Ba3Hg2P4 (C2/m)

This crystal was modelled from Ba3Zn2P4 (C2/m; itself a constructed crystal) by replacing Zn by Hg.

How was it computed?
Quantum ESPRESSO relaxed the cell in PBEsol, with GBRV 1.5 ultrasoft PBEsol pseudopotentials, cutoffs of 45 Ry for the orbitals and 360 Ry for the density, and Gaussian smearing of 0.02 eV. A copy was also relaxed with the machine-learned potential PET-OMAD-S and r2SCAN (VASP).

Computing times, on virtual CPUs of a shared Intel Xeon server
Method | k-points | One run
PBEsol (Quantum ESPRESSO) | 6×4×6 | 2.1 min on 8 CPUs
r2SCAN (VASP) | 6×4×6 | not given
HSE06 (VASP) | 4×2×4 | not given
PET-OMAD-S | n/a | under 1 s on 1 CPU
One run is the wall time to compute the 9-atom cell from scratch, at fixed geometry with those k-points, plus any analysis of its bands, orbitals and charges, which differs between methods.

The formation energy's elemental references include orthorhombic P.

Where are the atoms?
The crystal is monoclinic (C2/m). Its primitive cell in POSCAR format:
Ba3Hg2P4
1.0
0 4.4785 0
-2.7143 0 6.4383
8.3215 -2.2392 0.065
P Hg Ba
4 2 3
Direct
0.207 0.1844 0.4141
0.793 0.8156 0.5859
0.4973 0.3386 0.9946
0.5027 0.6614 0.0054
0.3382 0.0267 0.6764
0.6618 0.9733 0.3236
0 0 0
0.144 0.5856 0.288
0.856 0.4144 0.712

What does the calculation predict?
Property | Method and value
Formation energy (eV/atom) | PBEsol gives −0.774, PET-OMAD-S gives −0.766, r2SCAN gives −0.874
Volume per atom (Å³) | PBEsol gives 26.75, PET-OMAD-S gives 26.67, r2SCAN gives 27.85
Bulk modulus (GPa) | PBEsol gives 51, PET-OMAD-S gives 46
Shear modulus (GPa) | PBEsol gives 28, PET-OMAD-S gives 26
Debye temperature from elasticity (K) | PBEsol gives 232, PET-OMAD-S gives 222

It has no band gap in PBEsol.

What is known of its stability?
At 0 K, PBEsol finds no imaginary vibration at the zone centre.